Relaxed structures from a DFT study of a Si dangling bond (backed by two Si and one O) near the interface of HfO2/SiO2 on Si(001)

They can include metastable forms and reference structures, such as a clean host or a free molecule. Learned potentials proposed many of the starting structures, and made any amorphous part.

A reaction's end (H5Hf33O130Si122, charge -1), relaxed in r2SCAN:
290
Lattice="10.8885 0 0 0 10.8885 0 1.0762 -0.3654 37.9438" pbc="T T T"
O 2.868 2.714 0.105
O 8.335 8.095 0.159
Si 9.473 9.258 0.243
Si 4.043 3.843 0.267
Si 1.605 1.722 0.401
Si 2.015 7.039 0.358
Si 4.117 9.374 0.397
Si 7.213 6.962 0.478
Si 7.521 1.787 0.55
Si 9.194 3.567 0.584
Si 0.256 8.14 1.524
Si 2.84 0.038 1.594
Si 5.687 2.771 1.634
Si 8.497 0.009 1.693
Si 3.041 5.452 1.699
Si 5.649 8.186 1.724
Si 0.117 2.756 1.835
Si 8.323 5.375 1.776
Si 4.287 1.365 2.959
Si 9.801 6.783 2.98
Si 1.547 9.518 2.985
Si 7.052 9.561 3.03
Si 1.578 4.146 3.055
Si 6.944 4.091 3.141
Si 4.361 6.79 3.108
Si 9.801 1.282 3.174
Si 5.649 0.015 4.367
Si 2.945 2.726 4.362
Si 8.367 2.692 4.425
Si 0.233 5.479 4.425
Si 2.933 8.174 4.371
Si 8.422 8.155 4.354
Si 5.663 5.454 4.518
Si 0.273 10.826 4.479
Si 4.307 9.529 5.748
Si 7.002 1.348 5.77
Si 1.625 1.359 5.777
Si 4.271 4.067 5.788
Si 9.754 4.077 5.761
Si 1.592 6.829 5.77
Si 7.076 6.823 5.79
Si 9.754 9.485 5.784
Si 2.973 0.003 7.145
Si 8.381 -0.017 7.108
Si 0.234 2.717 7.125
Si 5.656 2.714 7.126
Si 8.415 5.438 7.148
Si 2.931 5.453 7.13
Si 0.234 8.149 7.146
Si 5.684 8.178 7.127
Si 9.741 1.346 8.471
Si 4.335 1.361 8.514
Si 1.586 4.094 8.495
Si 7.02 4.069 8.482
Si 4.314 6.799 8.483
Si 9.775 6.796 8.517
Si 1.595 9.516 8.491
Si 7.05 9.53 8.503
Si 11.086 -0.034 9.828
Si 2.974 2.749 9.843
Si 8.366 2.694 9.842
Si 5.676 5.437 9.846
Si 5.704 0.002 9.866
Si 11.125 5.441 9.877
Si 2.972 8.168 9.857
Si 8.416 8.168 9.865
Si 1.599 1.333 11.103
Si 9.713 4.072 11.178
Si 1.598 6.823 11.227
Si 7.035 6.807 11.194
Si 4.365 9.52 11.214
Si 7.047 1.336 11.273
Si 4.339 4.095 11.251
Si 9.756 9.517 11.274
Si 11.086 2.646 12.42
Si 2.954 0.011 12.475
Si 5.692 2.712 12.632
Si 3 5.513 12.586
Si 8.375 5.454 12.559
Si 5.721 8.156 12.604
Si 11.18 8.205 12.631
Si 8.362 -0.056 12.68
Si 1.55 4.044 13.694
Si 4.298 1.312 13.919
Si 9.814 1.314 13.913
Si 9.757 6.823 13.923
Si 1.78 9.502 13.933
Si 7.042 4.096 13.991
Si 4.285 6.931 14.004
Si 7.009 9.481 14.129
Si 2.629 2.508 15.049
Si 10.952 5.181 15.058
Si 0.566 0.165 15.165
Si 8.751 2.961 15.163
Si 5.859 5.735 15.241
Si 5.125 10.424 15.224
Si 8.224 7.835 15.433
O 1.577 1.385 15.605
Si 3.507 8.626 15.572
O 9.863 4.077 15.674
O 7.079 6.714 15.723
H 0.845 5.797 16.153
O 3.034 3.342 16.393
O 8.172 2.213 16.503
H 5.533 0.05 16.568
H 4.468 8.067 16.62
O 11.074 10.352 16.614
O 5.135 5.339 16.655
O 2.252 8.643 16.725
O 8.832 8.102 16.954
Si 1.138 9.424 17.568
Si 2.571 3.419 17.934
O 6.455 3.536 17.945
Si 7.854 2.728 17.995
O 10.008 5.958 18.006
O 1.049 4.018 18.079
Si 5.3 4.657 18.088
Si 9.69 7.538 18.21
O 11.061 8.369 18.336
O 9.205 3.502 18.503
O 2.658 1.947 18.58
O 3.806 4.252 18.614
Si 10.479 4.53 18.632
O 1.871 10.317 18.717
O 7.475 1.499 18.955
O 5.919 5.599 19.267
Si 2.022 0.816 19.516
O 8.883 7.724 19.652
O 11.423 1.372 19.908
O 6.654 10.085 19.98
Si 7.521 0.559 20.245
O 10.694 4.764 20.217
O 9.112 0.264 20.465
Si 6.344 5.2 20.777
O 2.892 0.617 20.867
Si 10.366 1.065 21.057
O 7.788 4.55 21.079
Si 9.132 7.997 21.229
Hf 5.962 8.801 21.276
O 5.241 4.17 21.417
O 6.332 6.665 21.506
O 7.045 1.228 21.634
O 10.299 8.961 21.6
O 3.209 5.771 21.657
Hf 9.679 4.483 21.807
O 9.989 2.434 21.922
O 4.115 8.243 21.906
O 9.279 6.591 22.095
O 1.51 7.715 22.136
O 7.795 8.573 22.071
O 2.803 3.161 22.164
Si 3.849 4.377 22.177
O 11.033 0.299 22.327
Si 2.97 7.195 22.365
O 5.368 10.275 22.557
Hf 3.099 1.046 22.771
O 11.25 4.83 23.141
Hf 11.54 9.247 23.11
Hf 7.529 6.632 23.325
O 2.548 9.968 23.281
Hf 6.539 0.853 23.512
O 4.861 1.959 23.567
O 1.553 1.829 23.737
O 3.803 4.607 23.839
O 6.424 5.001 23.818
Hf 10.397 1.553 23.95
O 8.368 1.98 24.009
O 8.816 4.866 23.954
O 3.295 7.208 24.042
O 5.834 7.606 24.054
Hf 4.404 9.193 24.101
Hf 1.806 3.842 24.161
O 11.419 7.839 24.649
Hf 10.385 6.043 24.718
O 10.595 10.61 24.723
O 8.68 7.454 24.783
O 6.183 10.148 24.876
Hf 7.465 3.607 25.005
Hf 4.996 5.92 24.982
O 3.679 0.342 25.055
O 10.959 3.083 25.254
O 6.536 1.671 25.534
O 1.334 5.49 25.46
Hf 4.5 2.199 25.703
O 2.679 3.022 25.892
O 5.547 4.011 25.935
Hf 2.115 7.325 25.994
O 3.676 8.777 26.013
O 6.661 6.271 26.325
O 3.715 6.026 26.502
O 8.566 9.773 26.513
O 9.75 6.001 26.6
Hf 6.782 -0.239 26.736
O 1.421 0.78 26.84
Hf 8.258 7.586 26.773
Hf 10.486 10.424 26.774
O 7.958 3.756 26.901
O 1.242 9.124 26.858
Hf 2.987 10.476 26.89
O 9.89 1.455 27.023
Hf 0.906 2.72 27.143
O 4.652 0.897 27.346
O 6.454 8.824 27.545
Hf 6.473 4.914 27.888
O 9.935 7.948 28.013
O 1.906 6.909 28.061
O 7.23 1.134 28.178
O 10.354 3.915 28.192
O 2.204 3.799 28.31
Hf 8.841 2.496 28.366
O 4.867 3.675 28.464
Hf 3.341 5.48 28.485
O 7.988 6.17 28.546
Hf 9.921 5.857 28.737
O 5.187 6.396 28.839
O 2.74 9.72 28.855
O 10.586 10.338 28.863
Hf 11.686 8.514 28.964
Hf 5.563 1.878 29.194
O 0.896 1.871 29.341
O 7.267 3.468 29.397
Hf 5.732 8.334 29.377
O 5.375 10.489 29.654
O 3.694 1.506 29.889
O 11.035 6.938 30.101
Hf 2.329 2.975 30.188
O 9.247 1.878 30.261
O 2.87 5.118 30.372
O 7.349 8.21 30.356
Hf 3.568 10.362 30.511
Hf 10.87 0.492 30.572
O 9.51 4.661 30.733
O 4.372 8.472 30.878
O 0.895 9.361 30.872
O 5.824 2.495 31.228
Hf 7.9 3.242 31.384
O 1.914 0.854 31.597
O 1.03 3.684 31.646
Si 7.684 8.405 31.925
Si 10.55 4.5 31.95
O 3.48 3.382 32.057
O 7.046 4.927 32.064
Hf 11.139 7.866 32.127
O 2.368 7.21 32.248
O 9.146 7.844 32.183
O 9.854 0.091 32.264
O 7.435 9.952 32.301
Si 4.805 2.595 32.503
Hf 2.487 5.182 32.452
O 7.783 1.705 32.617
O 11.209 5.812 32.61
O 6.477 7.589 32.745
O 3.18 9.834 32.689
Si 8.383 0.245 32.912
O 4.229 1.112 32.871
O 4.701 5.943 32.934
Hf 4.029 7.95 32.947
Si 2.716 0.471 32.984
O 9.737 3.587 33.055
Si 6.352 5.936 33.084
O 5.42 3.307 33.834
O 11.172 8.716 33.914
O 1.899 0.772 34.307
O 2.417 5.197 34.411
O 8.241 0.062 34.534
O 7.166 5.834 34.494
Si 9.962 3.434 34.718
O 3.39 7.617 34.802
O 11.488 2.877 35.053
O 8.764 2.506 35.241
O 9.236 7.463 35.221
O 3.466 2.535 35.308
O 9.618 4.91 35.265
Si 10.734 8.135 35.349
Si 1.937 1.951 35.435
Si 5.095 2.79 35.366
Si 2.421 6.45 35.433
O 6.178 1.56 35.507
Si 8.465 6.057 35.462
Si 7.792 1.236 35.552
O 11.799 6.973 35.71
O 5.431 3.801 36.599
O 10.797 9.22 36.584
O 1.855 1.261 36.896
O 2.855 5.885 36.892
O 8.148 0.774 37.046
O 7.851 5.989 36.961
H 5.84 9.579 37.127
H 10.749 3.622 37.195
O 4.115 7.87 37.855

A reaction's end (H5Hf33O130Si122, charge -1), relaxed in r2SCAN:
290
Lattice="10.8885 0 0 0 10.8885 0 1.0762 -0.3654 37.9438" pbc="T T T"
O 2.848 2.725 0.102
O 8.314 8.104 0.155
Si 9.455 9.264 0.242
Si 4.027 3.85 0.267
Si 1.587 1.729 0.398
Si 1.997 7.043 0.358
Si 4.096 9.38 0.395
Si 7.195 6.968 0.475
Si 7.503 1.792 0.55
Si 9.175 3.572 0.583
Si 0.235 8.144 1.521
Si 2.821 0.046 1.59
Si 5.666 2.775 1.632
Si 8.477 0.013 1.693
Si 3.023 5.457 1.699
Si 5.628 8.191 1.72
Si 0.097 2.76 1.832
Si 8.301 5.38 1.773
Si 4.264 1.372 2.956
Si 9.777 6.79 2.975
Si 1.524 9.527 2.978
Si 7.028 9.567 3.028
Si 6.92 4.098 3.138
Si 1.556 4.152 3.051
Si 4.339 6.799 3.107
Si 9.778 1.288 3.173
Si 5.622 0.022 4.364
Si 2.922 2.732 4.359
Si 8.342 2.7 4.421
Si 0.207 5.486 4.414
Si 2.908 8.184 4.364
Si 8.397 8.16 4.352
Si 5.639 5.461 4.516
Si 0.25 10.831 4.475
Si 4.279 9.538 5.746
Si 1.599 1.367 5.774
Si 6.973 1.357 5.765
Si 4.244 4.076 5.787
Si 9.728 4.088 5.753
Si 1.562 6.84 5.758
Si 7.052 6.829 5.79
Si 9.729 9.491 5.78
Si 2.943 0.011 7.146
Si 8.354 -0.011 7.099
Si 0.204 2.726 7.115
Si 5.63 2.724 7.125
Si 8.389 5.441 7.148
Si 2.898 5.466 7.118
Si 0.203 8.15 7.147
Si 5.653 8.183 7.122
Si 4.303 1.376 8.511
Si 9.709 1.358 8.458
Si 1.55 4.111 8.481
Si 6.994 4.078 8.484
Si 4.281 6.802 8.475
Si 9.745 6.797 8.522
Si 1.562 9.52 8.487
Si 7.023 9.534 8.491
Si 11.047 -0.023 9.812
Si 8.345 2.703 9.841
Si 2.94 2.779 9.828
Si 5.639 5.441 9.843
Si 2.935 8.164 9.849
Si 5.683 0.015 9.851
Si 11.091 5.435 9.885
Si 8.368 8.163 9.863
Si 1.544 1.377 11.072
Si 9.678 4.074 11.2
Si 1.573 6.812 11.23
Si 6.991 6.798 11.208
Si 4.344 9.524 11.182
Si 7.017 1.349 11.268
Si 4.296 4.112 11.259
Si 9.709 9.524 11.251
Si 2.947 0.069 12.387
Si 11.069 2.668 12.451
Si 5.648 2.719 12.621
Si 2.941 5.495 12.622
Si 8.339 5.456 12.581
Si 11.078 8.147 12.59
Si 5.69 8.173 12.601
Si 8.322 -0.059 12.666
Si 1.656 9.585 13.737
Si 1.46 4.097 13.768
Si 4.257 1.308 13.904
Si 9.771 1.3 13.903
Si 6.98 4.095 13.999
Si 9.77 6.741 13.952
Si 4.264 6.928 14.014
Si 7.003 9.468 14.134
Si 2.597 2.527 15.032
Si 0.552 0.176 15.15
H 1.846 7.047 15.102
Si 8.66 2.904 15.16
Si 3.28 8.77 15.21
Si 5.094 10.403 15.209
Si 10.922 5.177 15.29
Si 5.845 5.761 15.281
Si 8.256 7.813 15.423
O 1.555 1.387 15.598
H 1.418 6.573 15.587
O 9.738 4.02 15.665
O 7.061 6.745 15.755
O 3.073 3.296 16.395
O 8.111 2.125 16.503
H 5.385 -0.036 16.603
O 11.196 10.251 16.567
O 5.1 5.409 16.699
O 2.574 8.774 16.735
O 8.907 8.076 16.934
Si 1.289 9.376 17.535
Si 2.594 3.365 17.93
O 6.476 3.565 17.894
Si 7.843 2.702 17.983
O 10.005 5.894 18.034
O 1.068 3.945 18.087
Si 5.3 4.653 18.096
Si 9.796 7.495 18.161
O 11.245 8.218 18.187
O 9.22 3.434 18.484
O 2.688 1.885 18.564
O 3.821 4.204 18.624
Si 10.495 4.462 18.625
O 1.886 10.261 18.76
O 7.419 1.516 18.982
O 5.918 5.582 19.283
Si 2.049 0.78 19.53
O 9.021 7.765 19.61
O 0.567 1.349 19.915
O 6.665 10.079 19.986
O 10.715 4.693 20.211
Si 7.529 0.556 20.252
O 9.129 0.275 20.433
Si 6.361 5.191 20.788
O 2.92 0.603 20.882
Si 10.382 1.058 21.056
O 7.808 4.545 21.083
Si 9.188 7.997 21.202
Hf 5.985 8.802 21.295
O 5.263 4.159 21.434
O 6.351 6.662 21.503
O 10.337 8.969 21.607
O 7.079 1.209 21.656
O 3.234 5.769 21.661
Hf 9.703 4.473 21.807
O 10.002 2.423 21.924
O 4.131 8.244 21.895
O 7.838 8.562 22.035
O 9.313 6.585 22.063
O 2.824 3.157 22.175
Si 3.869 4.375 22.187
O 1.53 7.708 22.15
O 11.04 0.296 22.333
Si 2.993 7.194 22.367
O 5.388 10.277 22.57
Hf 3.125 1.046 22.785
O 11.273 4.826 23.142
Hf 0.675 9.248 23.122
Hf 7.566 6.634 23.308
O 2.571 9.966 23.291
Hf 6.561 0.854 23.531
O 4.886 1.965 23.578
O 1.571 1.825 23.742
O 3.823 4.61 23.847
O 6.45 5.011 23.816
O 8.839 4.873 23.95
Hf 10.415 1.552 23.951
O 8.388 1.987 24.018
O 3.326 7.212 24.044
O 5.865 7.616 24.035
Hf 4.425 9.195 24.11
Hf 1.826 3.839 24.166
Hf 10.41 6.042 24.721
O 11.442 7.838 24.658
O 10.614 10.609 24.727
O 8.706 7.457 24.774
O 6.202 10.15 24.889
Hf 7.487 3.615 25.006
Hf 5.024 5.931 24.977
O 3.7 0.348 25.058
O 10.977 3.085 25.256
O 6.558 1.676 25.547
O 1.359 5.49 25.462
Hf 4.523 2.207 25.713
O 2.698 3.021 25.896
O 5.571 4.019 25.929
Hf 2.139 7.325 26
O 3.698 8.78 26.02
O 6.68 6.28 26.322
O 3.742 6.03 26.502
O 8.584 9.775 26.515
O 9.767 6.002 26.599
Hf 6.8 -0.237 26.749
O 1.436 0.781 26.841
Hf 8.279 7.591 26.768
Hf 10.503 10.425 26.779
O 7.978 3.763 26.901
O 1.263 9.127 26.861
Hf 3.004 10.481 26.893
O 9.905 1.458 27.027
Hf 0.921 2.721 27.146
O 4.671 0.898 27.35
O 6.473 8.825 27.549
Hf 6.49 4.92 27.884
O 9.955 7.952 28.009
O 1.927 6.911 28.063
O 7.248 1.137 28.187
O 10.371 3.92 28.193
O 2.219 3.799 28.311
Hf 8.858 2.501 28.369
O 4.884 3.675 28.451
Hf 3.359 5.478 28.483
O 8.004 6.177 28.541
Hf 9.936 5.861 28.738
O 5.204 6.395 28.841
O 2.754 9.726 28.858
O 10.6 10.339 28.865
Hf 11.704 8.517 28.967
Hf 5.578 1.884 29.196
O 0.906 1.873 29.338
O 7.28 3.474 29.396
Hf 5.744 8.335 29.378
O 5.391 10.493 29.656
O 3.707 1.513 29.888
O 11.049 6.941 30.101
Hf 2.337 2.976 30.19
O 9.261 1.887 30.263
O 2.886 5.118 30.371
O 7.359 8.208 30.357
Hf 3.585 10.369 30.513
Hf 10.88 0.495 30.574
O 9.518 4.67 30.728
O 4.383 8.476 30.879
O 0.902 9.365 30.875
O 5.83 2.507 31.228
Hf 7.909 3.249 31.385
O 1.923 0.86 31.593
O 1.034 3.691 31.642
Si 10.556 4.507 31.947
Si 7.69 8.406 31.926
O 3.482 3.384 32.06
O 7.051 4.933 32.059
Hf 11.145 7.871 32.129
O 2.374 7.215 32.245
O 9.152 7.844 32.184
O 9.86 0.095 32.263
O 7.442 9.954 32.298
Si 4.81 2.6 32.503
Hf 2.493 5.187 32.451
O 7.787 1.707 32.611
O 11.215 5.818 32.61
O 6.481 7.593 32.744
O 3.186 9.839 32.688
Si 8.387 0.249 32.91
O 4.237 1.115 32.866
O 4.704 5.947 32.93
Hf 4.034 7.955 32.949
Si 2.723 0.477 32.982
O 9.736 3.595 33.049
Si 6.354 5.939 33.081
O 5.422 3.314 33.834
O 11.171 8.724 33.914
O 1.9 0.778 34.301
O 2.418 5.202 34.409
O 8.24 0.067 34.531
O 7.165 5.835 34.491
Si 9.959 3.439 34.714
O 3.391 7.619 34.801
O 11.486 2.884 35.045
O 8.761 2.512 35.233
O 9.233 7.467 35.216
O 3.464 2.54 35.302
O 9.616 4.916 35.26
Si 10.729 8.141 35.348
Si 1.933 1.957 35.429
Si 5.091 2.797 35.364
Si 2.418 6.454 35.432
Si 7.789 1.241 35.548
O 6.175 1.565 35.503
Si 8.463 6.061 35.459
O 11.797 6.979 35.704
O 5.423 3.806 36.599
O 10.788 9.224 36.583
O 1.844 1.267 36.889
O 2.845 5.887 36.891
O 8.141 0.78 37.042
O 7.843 5.993 36.955
H 5.818 9.584 37.123
H 10.728 3.622 37.191
O 4.092 7.877 37.854

A reaction's end (H5Hf33O130Si122, charge -1), relaxed in r2SCAN:
290
Lattice="10.8885 0 0 0 10.8885 0 1.0762 -0.3654 37.9438" pbc="T T T"
O 2.875 2.75 0.104
O 8.344 8.127 0.157
Si 4.053 3.876 0.276
Si 9.482 9.289 0.251
Si 1.618 1.753 0.416
Si 2.03 7.073 0.373
Si 4.131 9.405 0.408
Si 7.226 6.993 0.491
Si 7.534 1.82 0.568
Si 9.207 3.598 0.599
Si 0.271 8.179 1.527
Si 2.855 0.073 1.602
Si 5.698 2.808 1.642
Si 8.511 0.041 1.706
Si 3.055 5.486 1.712
Si 5.663 8.22 1.736
Si 0.131 2.79 1.847
Si 8.339 5.411 1.787
Si 4.297 1.405 2.968
Si 9.817 6.828 2.984
Si 1.556 9.56 2.99
Si 7.061 9.6 3.043
Si 6.952 4.133 3.147
Si 1.588 4.184 3.067
Si 4.371 6.83 3.121
Si 9.811 1.319 3.187
Si 5.66 0.059 4.374
Si 8.373 2.734 4.424
Si 2.957 2.768 4.369
Si 0.244 5.526 4.428
Si 2.939 8.22 4.374
Si 8.438 8.196 4.357
Si 0.29 -0.024 4.485
Si 5.675 5.496 4.523
Si 1.637 1.402 5.781
Si 7.01 1.395 5.776
Si 4.283 4.109 5.795
Si 9.76 4.124 5.753
Si 1.6 6.878 5.774
Si 7.092 6.868 5.787
Si 9.769 9.527 5.788
Si 4.314 9.573 5.753
Si 8.398 0.034 7.099
Si 0.248 2.777 7.1
Si 5.666 2.758 7.133
Si 2.948 5.508 7.118
Si 8.414 5.472 7.146
Si 5.711 8.229 7.109
Si 2.976 0.044 7.15
Si 0.24 8.19 7.151
Si 9.744 1.426 8.448
Si 4.339 1.405 8.521
Si 7.023 4.113 8.497
Si 1.598 4.151 8.471
Si 4.356 6.842 8.462
Si 9.768 6.833 8.513
Si 1.597 9.559 8.497
Si 7.062 9.586 8.49
Si 11.087 0.04 9.788
Si 8.368 2.736 9.838
Si 2.98 2.824 9.826
Si 5.673 5.476 9.849
Si 3.01 8.214 9.813
Si 8.389 8.194 9.848
Si 5.728 0.053 9.863
Si 11.115 5.463 9.851
Si 1.585 1.423 11.064
Si 1.656 6.828 11.129
Si 9.708 4.108 11.177
Si 7.013 6.847 11.208
Si 4.39 9.559 11.196
Si 9.707 9.616 11.183
Si 7.047 1.396 11.296
Si 4.34 4.139 11.28
Si 0.489 8.45 12.264
Si 3.048 0.173 12.367
Si 11.068 2.675 12.419
Si 8.326 5.448 12.523
Si 2.964 5.539 12.587
Si 5.696 8.192 12.628
Si 8.339 -0.032 12.675
Si 5.718 2.789 12.685
H 10.485 7.632 13.444
Si 1.527 4.07 13.698
Si 1.772 9.706 13.707
Si 9.79 1.32 13.901
Si 4.314 1.369 13.943
Si 4.234 6.937 14.027
Si 7.065 4.183 14.066
Si 7.025 9.492 14.145
Si 9.48 6.579 14.18
Si 0.573 0.201 15.122
Si 2.619 2.539 15.053
Si 10.937 5.101 15.148
Si 8.75 2.933 15.197
Si 3.306 8.8 15.196
Si 5.11 10.426 15.216
Si 5.789 5.794 15.333
Si 8.115 7.84 15.547
O 1.559 1.415 15.606
O 9.96 3.906 15.78
O 6.802 6.944 15.918
H 0.847 5.771 16.198
O 3.016 3.345 16.416
O 8.117 2.171 16.509
O 11.196 10.241 16.517
H 5.4 -0.043 16.62
O 5.056 5.306 16.712
O 2.481 8.643 16.654
O 8.831 8.112 17.016
Si 1.267 9.346 17.488
Si 7.821 2.682 18.008
Si 2.549 3.368 17.957
O 6.418 3.486 17.965
O 9.984 5.902 17.995
O 1.026 3.957 18.107
Si 5.264 4.605 18.134
Si 9.759 7.498 18.198
O 11.201 8.232 18.187
O 9.171 3.455 18.52
O 2.643 1.876 18.556
Si 10.452 4.478 18.638
O 3.778 4.185 18.672
O 1.928 10.235 18.68
O 7.462 1.443 18.961
O 5.906 5.553 19.293
Si 2.034 0.736 19.501
O 9.013 7.727 19.656
O 11.422 1.257 19.884
O 6.653 10.042 19.997
O 10.676 4.738 20.216
Si 7.519 0.518 20.262
O 9.109 0.221 20.487
Si 6.355 5.169 20.801
O 2.898 0.568 20.861
Si 10.377 1.014 21.063
O 7.801 4.522 21.097
Si 9.182 7.975 21.246
Hf 5.977 8.772 21.315
O 5.257 4.138 21.444
O 6.352 6.639 21.514
O 7.047 1.202 21.642
O 10.333 8.949 21.635
O 3.225 5.747 21.674
Hf 9.692 4.448 21.825
O 10.015 2.4 21.907
O 4.122 8.218 21.896
O 9.31 6.564 22.102
O 7.83 8.542 22.068
O 2.819 3.132 22.168
Si 3.861 4.352 22.194
O 1.523 7.685 22.168
O 11.056 0.277 22.343
Si 2.988 7.173 22.381
O 5.378 10.256 22.579
Hf 3.117 1.023 22.767
Hf 0.677 9.229 23.145
O 11.266 4.796 23.152
Hf 7.557 6.614 23.334
O 2.573 9.948 23.294
Hf 6.555 0.836 23.528
O 4.873 1.936 23.576
O 1.579 1.803 23.75
O 6.444 4.988 23.828
O 3.817 4.582 23.855
Hf 10.42 1.533 23.96
O 8.39 1.966 24.01
O 8.835 4.85 23.965
O 5.856 7.597 24.046
O 3.323 7.193 24.057
Hf 4.421 9.182 24.131
Hf 1.823 3.817 24.18
Hf 10.407 6.024 24.732
O 11.439 7.822 24.677
O 10.617 10.595 24.741
O 8.703 7.44 24.79
O 6.204 10.135 24.893
Hf 7.482 3.592 25.017
Hf 5.016 5.907 24.991
O 3.701 0.319 25.071
O 10.98 3.058 25.267
O 6.556 1.66 25.541
O 1.356 5.47 25.469
Hf 4.516 2.184 25.713
O 2.696 3.003 25.91
O 5.565 3.996 25.942
Hf 2.136 7.305 26.018
O 3.696 8.758 26.037
O 6.677 6.264 26.329
O 3.737 6.008 26.514
O 8.585 9.763 26.524
O 9.77 5.99 26.61
Hf 6.802 -0.248 26.755
Hf 8.28 7.578 26.783
Hf 10.504 10.411 26.798
O 1.44 0.765 26.857
O 7.977 3.749 26.909
O 1.265 9.113 26.875
Hf 3.005 10.463 26.911
O 9.908 1.442 27.043
Hf 0.925 2.705 27.167
O 4.672 0.891 27.357
O 6.473 8.816 27.558
Hf 6.493 4.91 27.898
O 9.958 7.942 28.018
O 1.928 6.897 28.076
O 7.248 1.131 28.19
O 10.373 3.909 28.203
O 2.223 3.788 28.326
Hf 8.86 2.49 28.383
O 4.887 3.675 28.474
Hf 3.367 5.466 28.504
O 8.008 6.169 28.551
Hf 9.941 5.85 28.752
O 5.21 6.39 28.852
O 2.759 9.713 28.874
O 10.603 10.328 28.88
Hf 11.708 8.507 28.982
Hf 5.581 1.876 29.209
O 0.912 1.863 29.351
O 7.287 3.468 29.407
Hf 5.751 8.33 29.393
O 5.396 10.489 29.666
O 3.711 1.505 29.898
O 11.053 6.933 30.111
Hf 2.342 2.969 30.209
O 9.266 1.877 30.274
O 2.888 5.11 30.387
O 7.368 8.211 30.369
Hf 3.59 10.363 30.528
Hf 10.886 0.487 30.591
O 9.528 4.664 30.737
O 4.391 8.473 30.89
O 0.909 9.359 30.888
O 5.837 2.502 31.237
Hf 7.916 3.245 31.401
O 1.929 0.856 31.608
O 1.041 3.683 31.659
Si 7.701 8.404 31.939
Si 10.564 4.503 31.96
O 3.491 3.379 32.074
O 7.06 4.93 32.073
Hf 11.156 7.866 32.147
O 9.163 7.84 32.193
O 9.868 0.095 32.28
O 2.386 7.209 32.257
O 7.454 9.95 32.318
Si 4.82 2.596 32.517
Hf 2.503 5.182 32.473
O 7.793 1.704 32.622
O 11.226 5.813 32.621
O 3.193 9.835 32.697
O 6.49 7.589 32.754
Si 8.396 0.247 32.93
O 4.248 1.109 32.874
O 4.715 5.943 32.948
Si 2.732 0.474 32.998
Hf 4.045 7.951 32.963
O 9.741 3.595 33.061
Si 6.366 5.936 33.098
O 5.438 3.312 33.842
O 11.185 8.728 33.923
O 1.916 0.779 34.319
O 2.429 5.211 34.428
O 7.181 5.839 34.505
O 8.25 0.073 34.551
Si 9.971 3.445 34.73
O 3.402 7.628 34.811
O 11.499 2.886 35.053
O 8.77 2.52 35.244
O 9.249 7.476 35.223
O 3.478 2.549 35.307
O 9.631 4.924 35.27
Si 1.949 1.963 35.446
Si 5.107 2.805 35.38
Si 10.743 8.152 35.362
O 6.188 1.572 35.521
Si 8.479 6.071 35.476
Si 2.431 6.465 35.452
Si 7.802 1.249 35.57
O 11.809 6.989 35.717
O 5.442 3.825 36.602
O 10.809 9.244 36.587
O 1.867 1.281 36.908
O 2.868 5.91 36.909
O 7.866 6.01 36.973
O 8.162 0.798 37.063
H 5.853 9.61 37.137
H 10.757 3.649 37.205
O 4.132 7.899 37.859
